Relaxed structures from a DFT study of a free-standing (100) film of 6 cation layers cut from non-polar orthorhombic (Pbcn) Hf0.5Zr0.5O2; indexed on a 4.9 × 5.7 × 5.2 Å cell, Hf and Zr in alternate planes, at -3% biaxial strain, bare

They can include metastable forms, forms that only their symmetry keeps from distorting, and reference structures, such as a clean host or a free molecule. Many lattices were held, and may come from another functional. Learned potentials proposed many of the starting structures, and made any amorphous part.

A bulk crystal (Hf0.5Zr0.5O2), relaxed in r2SCAN+rVV10 with the lattice of the film's plane held:
{"group": "Pnc2", "cell": {"a": 5.053, "b": 5.064, "c": 5.524}, "sites": [["Hf", "2b", 0.5, 0, 0.2046], ["O", "4c", 0.1947, 0.2294, 0.0851], ["O", "4c", 0.3066, 0.735, 0.4178], ["Zr", "2a", 0, 0, 0.7896]]}

A film (6 Hf, 24 O and 6 Zr atoms), relaxed in r2SCAN+rVV10:
36
Lattice="5.0525 0 0 0 5.5236 0 0 0 28.5" pbc="T T F"
O 2.654 0.137 6.998
O 2.168 2.914 7.004
Zr 3.324 1.712 8.001
Hf 1.525 4.479 8.088
O 5.014 0.232 8.839
O 4.943 3.003 8.855
O 2.436 0.497 9.49
O 2.429 3.263 9.5
Hf 0.957 1.765 10.292
Zr 3.945 4.512 10.308
O 4.873 0.542 11.449
O 0.045 3.289 11.48
O 2.21 1.984 11.899
O 2.686 4.74 11.905
Zr 3.6 0.987 13.014
Hf 1.336 3.721 13.024
O 5.011 4.742 14.246
O 5.01 1.98 14.258
O 2.47 2.564 14.252
O 2.471 5.326 14.25
Hf 1.336 0.959 15.478
Zr 3.602 3.747 15.488
O 2.687 1.977 16.597
O 2.212 4.745 16.603
O 0.047 0.525 17.023
O 4.875 3.302 17.052
Zr 3.947 1.748 18.193
Hf 0.959 4.525 18.209
O 2.431 0.5 19.002
O 2.439 3.258 19.012
O 4.945 0.237 19.646
O 5.019 2.99 19.662
Hf 1.529 1.713 20.414
Zr 3.328 4.469 20.5
O 2.168 0.144 21.497
O 2.665 2.89 21.502

A film (6 Hf, 24 O and 6 Zr atoms), relaxed in r2SCAN+rVV10:
36
Lattice="5.0525 0 0 0 5.5236 0 0 0 28.4" pbc="T T F"
O 4.887 2.016 7.013
O 0.309 4.76 7.015
Zr 4.219 0.444 8.015
Hf 0.958 3.202 8.1
O 2.529 1.906 8.813
O 2.593 4.658 8.823
O 0.079 1.662 9.513
O 0.035 4.42 9.52
Hf 1.559 0.362 10.276
Zr 3.574 3.135 10.289
O 2.859 1.44 11.362
O 2.268 4.214 11.38
O 0.365 0.271 11.977
O 4.78 3.041 11.992
Zr 4.06 1.322 13.06
Hf 1.076 4.093 13.07
O 2.574 0.038 13.937
O 2.527 2.801 13.927
O 0.068 2.555 14.471
O 0.02 5.318 14.462
Hf 1.519 1.263 15.329
Zr 3.587 4.034 15.339
O 2.866 2.314 16.406
O 2.23 5.085 16.422
O 0.325 1.139 17.017
O 4.788 3.912 17.037
Zr 4.072 2.217 18.11
Hf 1.035 4.991 18.122
O 2.558 0.933 18.879
O 2.514 3.691 18.886
O 0 0.693 19.575
O 0.063 3.445 19.586
Hf 1.634 2.15 20.298
Zr 3.426 4.906 20.384
O 2.282 0.591 21.383
O 2.756 3.336 21.387
